Relaxed structures: P63/mmc AuSn(0001) on R-3c LaAlO3(01-12)

5 cells of AuSn(0001) on 3 of LaAlO3(01-12), with [1-100] along [2-201]; the film is strained by +4.6% and +0.7% in the plane and −1.5% along its normal. The learned potential PET-MAD placed the film on the substrate, for up to three pairs of terminations. DFT then relaxed up to 6 Å on each side of the interface, with the rest of the substrate held and the rest of the film rigid, and the same atoms of each slab alone.

The interface (30 Al, 25 Au, 30 La, 90 O and 25 Sn atoms), relaxed in r2SCAN+rVV10:
200
Lattice="5.3394 5.3496 0 -10.6788 5.3496 0 0 0 46.08" pbc="T T F"
O -0.032 0.325 6.575
O -5.372 5.675 6.575
O -0.032 5.675 6.575
La -0.033 2.429 6.848
La -5.372 7.779 6.848
La -0.033 7.779 6.848
O -6.712 3.921 8.358
O -4.068 3.896 8.368
O -1.373 3.921 8.358
O 1.272 3.896 8.368
Al -5.38 5.266 8.368
Al -0.04 5.266 8.368
O -4.068 9.245 8.368
O -6.712 9.271 8.358
Al -5.38 10.616 8.368
O -1.364 1.41 8.611
O 1.316 1.389 8.609
O -4.024 6.739 8.609
O 1.316 6.739 8.609
O -6.704 6.76 8.611
O -1.364 6.76 8.611
Al -2.705 2.71 8.692
Al 2.634 2.71 8.692
Al -2.706 8.059 8.692
O -5.37 5.194 10.339
O -0.031 5.194 10.339
La -8.055 5.379 10.308
La -2.716 5.379 10.308
La 2.624 5.379 10.308
O -5.37 10.543 10.339
La -0.044 2.684 10.433
La -5.383 8.033 10.433
La -0.044 8.033 10.433
O -2.698 2.849 10.461
O 2.642 2.849 10.461
O -2.698 8.198 10.461
O -1.441 1.262 12.181
O 1.229 1.413 12.181
O -6.78 6.612 12.181
O -1.441 6.612 12.181
O -4.111 6.762 12.181
O 1.229 6.762 12.181
Al -2.7 2.675 12.287
Al 2.639 2.675 12.287
Al -5.37 5.35 12.287
Al -0.031 5.35 12.287
Al 5.309 5.35 12.287
Al -2.7 8.024 12.287
O -6.629 3.937 12.393
O -1.29 3.937 12.393
O -3.96 4.087 12.393
O 1.38 4.087 12.393
O -6.629 9.287 12.393
O -3.96 9.437 12.393
O -0.025 0.15 14.177
O -2.695 2.524 14.177
La -0.025 2.675 14.177
La -8.035 5.35 14.177
La -2.695 5.35 14.177
La 2.644 5.35 14.177
O -5.365 5.5 14.177
O -0.025 5.5 14.177
O -8.035 7.874 14.177
O -2.695 7.874 14.177
La -5.365 8.024 14.177
La -0.025 8.024 14.177
O -4.1 3.937 15.96
O 1.239 3.937 15.96
O -6.77 4.087 15.96
O -1.431 4.087 15.96
O 3.909 4.087 15.96
O -4.1 9.287 15.96
Al -2.69 2.675 16.066
Al 2.649 2.675 16.066
Al -5.36 5.35 16.066
Al -0.02 5.35 16.066
Al 5.319 5.35 16.066
Al -2.69 8.024 16.066
O -1.28 1.413 16.172
O -9.289 6.612 16.172
O -3.95 6.612 16.172
O 1.39 6.612 16.172
O -6.619 6.762 16.172
O -1.28 6.762 16.172
La -0.015 2.675 17.956
O -2.685 2.825 17.956
O 2.654 2.825 17.956
O -5.355 5.199 17.956
O -0.015 5.199 17.956
La -8.024 5.35 17.956
La -2.685 5.35 17.956
La 2.654 5.35 17.956
La -5.355 8.024 17.956
La -0.015 8.024 17.956
O -2.685 8.175 17.956
O -5.355 10.549 17.956
O -1.42 1.262 19.739
O 1.249 1.413 19.739
O -6.76 6.612 19.739
O -1.42 6.612 19.739
O -4.09 6.762 19.739
O 1.249 6.762 19.739
Al -2.676 2.68 19.822
Al 2.657 2.674 19.826
Al -0.01 5.346 19.849
Al -2.683 8.031 19.824
O -6.613 3.945 19.949
O -1.27 3.945 19.939
Al -5.35 5.348 19.853
Al 5.33 5.349 19.854
O -3.939 4.092 19.953
O 1.403 4.094 19.956
O -6.614 9.292 19.956
O -3.943 9.445 19.955
O -2.662 2.544 21.679
La -5.33 2.675 21.687
La -0.001 2.667 21.692
O -8.04 7.865 21.686
O -2.7 7.9 21.684
La -5.342 8.015 21.691
O -0.01 0.138 21.781
La -8.012 5.331 21.838
La -2.668 5.34 21.823
La 2.666 5.339 21.82
O -5.336 5.468 21.781
O -0.006 5.464 21.773
Al -2.652 2.667 23.471
O -4.007 3.937 23.532
Al -8.003 7.987 23.47
Al -2.682 8.02 23.469
O -6.691 9.301 23.507
O -6.674 3.954 23.562
O -1.32 3.975 23.572
O 1.324 3.952 23.58
O -4.038 9.318 23.576
Al -0.047 0.036 23.719
O -1.299 1.456 23.708
Al -5.32 5.343 23.725
Al -0.013 5.371 23.692
O 1.342 6.744 23.688
O -6.639 6.75 23.703
O -4.003 6.756 23.741
O -1.326 6.769 23.674
O 1.328 1.398 23.75
La -0.005 7.981 25.25
La 0.091 2.765 25.289
La -5.348 8.072 25.262
O -5.281 5.112 25.592
O 5.113 5.202 25.586
O -0.018 5.332 25.586
Sn 3.999 5.796 27.238
Au -2.404 3.02 27.3
Sn -7.753 7.371 27.343
Sn -4.356 4.942 27.411
Sn -3.012 8.874 27.469
Sn -0.527 5.276 27.592
Au 2.013 4.375 28.408
Au -0.599 8.005 28.405
Au -5.168 7.235 28.509
Au -9.594 5.849 28.569
Sn -3.636 1.961 29.943
Sn -6.939 5.136 29.868
Sn -5.962 9.426 29.987
Sn -2.662 6.387 30.1
Sn 0.492 2.902 30.164
Au -1.937 3.827 31.126
Au 2.34 4.864 31.231
Au -9.322 5.775 31.328
Au -5.153 6.906 31.305
Au -0.757 8.045 31.267
Sn -1.162 1.227 32.657
Sn -4.365 4.436 32.657
Sn -0.094 5.506 32.657
Sn -7.569 7.646 32.657
Sn -3.297 8.716 32.657
Au -1.897 3.698 34.034
Au 2.375 4.768 34.034
Au -9.372 5.838 34.034
Au -5.101 6.908 34.034
Au -0.829 7.978 34.034
Sn -3.708 1.886 35.464
Sn 0.564 2.956 35.464
Sn -6.911 5.096 35.464
Sn -2.64 6.166 35.464
Sn -5.843 9.375 35.464
Au -1.895 3.703 36.78
Au 2.377 4.773 36.78
Au -9.37 5.843 36.78
Au -5.098 6.913 36.78
Au -0.827 7.983 36.78
Sn -1.158 1.236 38.427
Sn -4.362 4.446 38.427
Sn -0.09 5.516 38.427
Sn -7.565 7.656 38.427
Sn -3.294 8.726 38.427
Au -1.902 3.702 39.525
Au 2.369 4.772 39.525
Au -9.377 5.842 39.525
Au -5.106 6.912 39.525
Au -0.834 7.981 39.525

The strained slab of P63/mmc AuSn(0001) alone (25 Au and 25 Sn atoms), relaxed in r2SCAN+rVV10:
50
Lattice="5.3394 5.3496 0 -10.6788 5.3496 0 0 0 25.6" pbc="T T F"
Sn -1.108 1.333 6.681
Sn -4.311 4.543 6.681
Sn -0.04 5.612 6.681
Sn -7.515 7.752 6.681
Sn -3.244 8.822 6.681
Au -1.881 3.776 7.794
Au 2.39 4.846 7.794
Au -9.356 5.916 7.794
Au -5.085 6.986 7.794
Au -0.813 8.055 7.794
Sn -3.709 1.952 9.212
Sn 0.562 3.022 9.212
Sn -6.913 5.162 9.212
Sn -2.641 6.232 9.212
Sn -5.845 9.441 9.212
Au -1.902 3.735 10.622
Au 2.369 4.805 10.622
Au -9.378 5.875 10.622
Au -5.106 6.944 10.622
Au -0.834 8.014 10.622
Sn -1.177 1.262 11.991
Sn -4.381 4.471 11.991
Sn -0.109 5.541 11.991
Sn -7.584 7.681 11.991
Sn -3.313 8.751 11.991
Au -1.912 3.733 13.368
Au 2.359 4.803 13.368
Au -9.387 5.873 13.368
Au -5.116 6.943 13.368
Au -0.844 8.013 13.368
Sn -3.723 1.921 14.798
Sn 0.549 2.991 14.798
Sn -6.927 5.131 14.798
Sn -2.655 6.201 14.798
Sn -5.859 9.41 14.798
Au -1.91 3.738 16.114
Au 2.362 4.808 16.114
Au -9.385 5.878 16.114
Au -5.114 6.948 16.114
Au -0.842 8.018 16.114
Sn -1.173 1.272 17.761
Sn -4.377 4.481 17.761
Sn -0.106 5.551 17.761
Sn -7.581 7.691 17.761
Sn -3.309 8.761 17.761
Au -1.918 3.737 18.859
Au 2.354 4.807 18.859
Au -9.393 5.877 18.859
Au -5.121 6.947 18.859
Au -0.85 8.016 18.859

The interface (30 Al, 25 Au, 30 La, 90 O and 25 Sn atoms), relaxed in r2SCAN+rVV10:
200
Lattice="5.3394 5.3496 0 -10.6788 5.3496 0 0 0 46.08" pbc="T T F"
O -0.032 0.325 6.806
O -5.372 5.675 6.806
O -0.032 5.675 6.806
La -0.033 2.429 7.078
La -5.372 7.779 7.078
La -0.033 7.779 7.078
O -6.712 3.921 8.589
O -4.068 3.896 8.599
O -1.373 3.921 8.589
O 1.272 3.896 8.599
Al -5.38 5.266 8.598
Al -0.04 5.266 8.598
O -4.068 9.245 8.599
O -6.712 9.271 8.589
Al -5.38 10.616 8.598
O -1.364 1.41 8.842
O 1.316 1.389 8.839
O -4.024 6.739 8.839
O 1.316 6.739 8.839
O -6.704 6.76 8.842
O -1.364 6.76 8.842
Al -2.705 2.71 8.923
Al 2.634 2.71 8.923
Al -2.706 8.059 8.923
La -8.055 5.379 10.538
La -2.716 5.379 10.538
La 2.624 5.379 10.538
O -5.37 5.194 10.57
O -0.031 5.194 10.57
O -5.37 10.543 10.57
La -0.044 2.684 10.663
O -2.698 2.849 10.691
O 2.642 2.849 10.691
La -5.383 8.033 10.663
La -0.044 8.033 10.663
O -2.698 8.198 10.691
O -1.441 1.262 12.411
O 1.229 1.413 12.411
O -6.78 6.612 12.411
O -1.441 6.612 12.411
O -4.111 6.762 12.411
O 1.229 6.762 12.411
Al -2.7 2.675 12.517
Al 2.639 2.675 12.517
Al -5.37 5.35 12.517
Al -0.031 5.35 12.517
Al 5.309 5.35 12.517
Al -2.7 8.024 12.517
O -6.629 3.937 12.624
O -1.29 3.937 12.624
O -3.96 4.087 12.624
O 1.38 4.087 12.624
O -6.629 9.287 12.624
O -3.96 9.437 12.624
O -0.025 0.15 14.407
O -2.695 2.524 14.407
La -0.025 2.675 14.407
La -8.035 5.35 14.407
La -2.695 5.35 14.407
La 2.644 5.35 14.407
O -5.365 5.5 14.407
O -0.025 5.5 14.407
O -8.035 7.874 14.407
O -2.695 7.874 14.407
La -5.365 8.024 14.407
La -0.025 8.024 14.407
O -4.1 3.937 16.19
O 1.239 3.937 16.19
O -6.77 4.087 16.19
O -1.431 4.087 16.19
O 3.909 4.087 16.19
O -4.1 9.287 16.19
Al -2.69 2.675 16.297
Al 2.649 2.675 16.297
Al -5.36 5.35 16.297
Al -0.02 5.35 16.297
Al 5.319 5.35 16.297
Al -2.69 8.024 16.297
O -1.28 1.413 16.403
O -9.289 6.612 16.403
O -3.95 6.612 16.403
O 1.39 6.612 16.403
O -6.619 6.762 16.403
O -1.28 6.762 16.403
La -0.015 2.675 18.186
O -2.685 2.825 18.186
O 2.654 2.825 18.186
O -5.355 5.199 18.186
O -0.015 5.199 18.186
La -8.024 5.35 18.186
La -2.685 5.35 18.186
La 2.654 5.35 18.186
La -5.355 8.024 18.186
La -0.015 8.024 18.186
O -2.685 8.175 18.186
O -5.355 10.549 18.186
O -1.42 1.262 19.969
O 1.249 1.413 19.969
Al 2.659 2.684 20.049
O -6.76 6.612 19.969
O -1.42 6.612 19.969
O -4.09 6.762 19.969
O 1.249 6.762 19.969
Al -2.681 2.685 20.062
Al -5.348 5.345 20.083
Al 5.33 5.348 20.075
Al -0.014 5.351 20.083
Al -2.67 8.023 20.058
O -6.603 3.939 20.176
O -1.27 3.945 20.179
O -3.937 4.097 20.196
O 1.396 4.102 20.179
O -6.61 9.294 20.157
O -3.932 9.439 20.189
O -2.677 2.562 21.938
La 0.002 2.685 21.932
O -8.028 7.916 21.897
O -2.648 7.861 21.915
La -5.33 8.017 21.909
O -0.015 0.127 21.968
La -5.338 2.675 21.958
La -8.004 5.341 22.042
La 2.668 5.352 22.042
O -5.361 5.484 22.007
O -0.01 5.454 22.042
La -2.669 5.335 22.079
Al -2.674 2.655 23.745
Al 2.673 2.678 23.677
O 3.984 3.995 23.726
Al -2.664 8.004 23.708
O -4.024 9.298 23.72
Al -0.006 0.01 23.848
O -6.69 3.975 23.768
O -4.023 3.965 23.787
O -1.297 1.431 23.867
O 1.353 1.389 23.858
O 1.305 3.937 23.869
O -1.36 3.99 23.934
Al -5.362 5.418 23.933
O -6.649 6.821 23.948
O -4.008 6.763 23.924
Al 0.031 5.373 24.003
O -1.302 6.77 23.997
O 1.33 6.757 24.009
La 0.069 2.481 25.538
La -5.331 8.197 25.502
La -5.355 2.854 25.588
O -5.293 10.61 25.685
O -5.329 5.19 25.761
O -0.093 5.248 25.967
Sn -2.196 5.106 26.535
Au 3.758 5.286 27.185
Au -6.687 5.678 27.329
Au -2.768 7.609 27.271
Au -2.67 2.558 27.377
Au 2.517 2.821 27.684
Sn 1.166 5.391 27.817
Sn 0.209 1.501 28.835
Sn -5.162 7.457 28.885
Sn -6.703 3.565 29.121
Au -0.896 4.111 29.174
Au -4.219 2.429 29.684
Au -7.846 6.138 29.732
Au -2.848 6.151 29.746
Au 4.414 4.462 29.78
Sn -1.708 2.065 31.165
Sn 2.514 3.088 31.332
Sn -4.931 5.216 31.297
Sn -0.578 6.174 31.273
Sn -3.818 9.452 31.269
Au -4.154 2.746 32.524
Au 0.118 3.816 32.524
Au 4.389 4.886 32.524
Au -7.357 5.956 32.524
Au -3.086 7.026 32.524
Sn 0.854 1.344 33.899
Sn -6.622 3.484 33.899
Sn -2.35 4.553 33.899
Sn 1.921 5.623 33.899
Sn -5.554 7.763 33.899
Au -4.153 2.739 35.283
Au 0.119 3.809 35.283
Au 4.39 4.879 35.283
Au -7.357 5.949 35.283
Au -3.085 7.019 35.283
Sn -1.684 2 36.676
Sn 2.588 3.07 36.676
Sn -4.887 5.21 36.676
Sn -0.616 6.279 36.676
Sn -3.819 9.489 36.676
Au -4.147 2.744 38.116
Au 0.125 3.813 38.116
Au 4.396 4.883 38.116
Au -7.35 5.953 38.116
Au -3.079 7.023 38.116
Sn 0.865 1.348 39.166
Sn -6.611 3.488 39.166
Sn -2.339 4.558 39.166
Sn 1.932 5.628 39.166
Sn -5.543 7.768 39.166

The strained slab of P63/mmc AuSn(0001) alone (25 Au and 25 Sn atoms), relaxed in r2SCAN+rVV10:
50
Lattice="5.3394 5.3496 0 -10.6788 5.3496 0 0 0 25.6" pbc="T T F"
Sn -1.541 2.349 7.146
Sn 2.677 3.49 7.098
Sn -4.908 5.547 7.096
Sn -0.565 6.541 7.061
Sn -3.784 9.891 7.138
Au -6.678 3.64 7.889
Au -2.448 4.788 7.922
Au 1.905 5.93 7.969
Au -5.578 8.019 7.974
Au 0.918 1.663 8.083
Au -4.239 3.005 9.112
Au 0.028 4.138 9.106
Au 4.361 5.139 9.105
Au -7.311 6.094 9.109
Au -3.135 7.239 9.109
Sn -1.724 2.248 10.515
Sn 2.543 3.296 10.49
Sn -4.909 5.452 10.535
Sn -0.66 6.544 10.521
Sn -3.863 9.731 10.521
Au -4.185 2.967 11.897
Au 0.087 4.037 11.897
Au 4.359 5.107 11.897
Au -7.388 6.177 11.897
Au -3.117 7.247 11.897
Sn 0.823 1.565 13.273
Sn -6.652 3.705 13.273
Sn -2.381 4.774 13.273
Sn 1.891 5.844 13.273
Sn -5.585 7.984 13.273
Au -4.184 2.96 14.657
Au 0.088 4.03 14.657
Au 4.359 5.1 14.657
Au -7.387 6.17 14.657
Au -3.116 7.24 14.657
Sn -1.714 2.221 16.05
Sn 2.557 3.291 16.05
Sn -4.918 5.431 16.05
Sn -0.647 6.5 16.05
Sn -3.85 9.71 16.05
Au -4.178 2.965 17.489
Au 0.094 4.034 17.489
Au 4.366 5.104 17.489
Au -7.381 6.174 17.489
Au -3.11 7.244 17.489
Sn 0.834 1.569 18.539
Sn -6.641 3.709 18.539
Sn -2.37 4.779 18.539
Sn 1.902 5.849 18.539
Sn -5.574 7.989 18.539
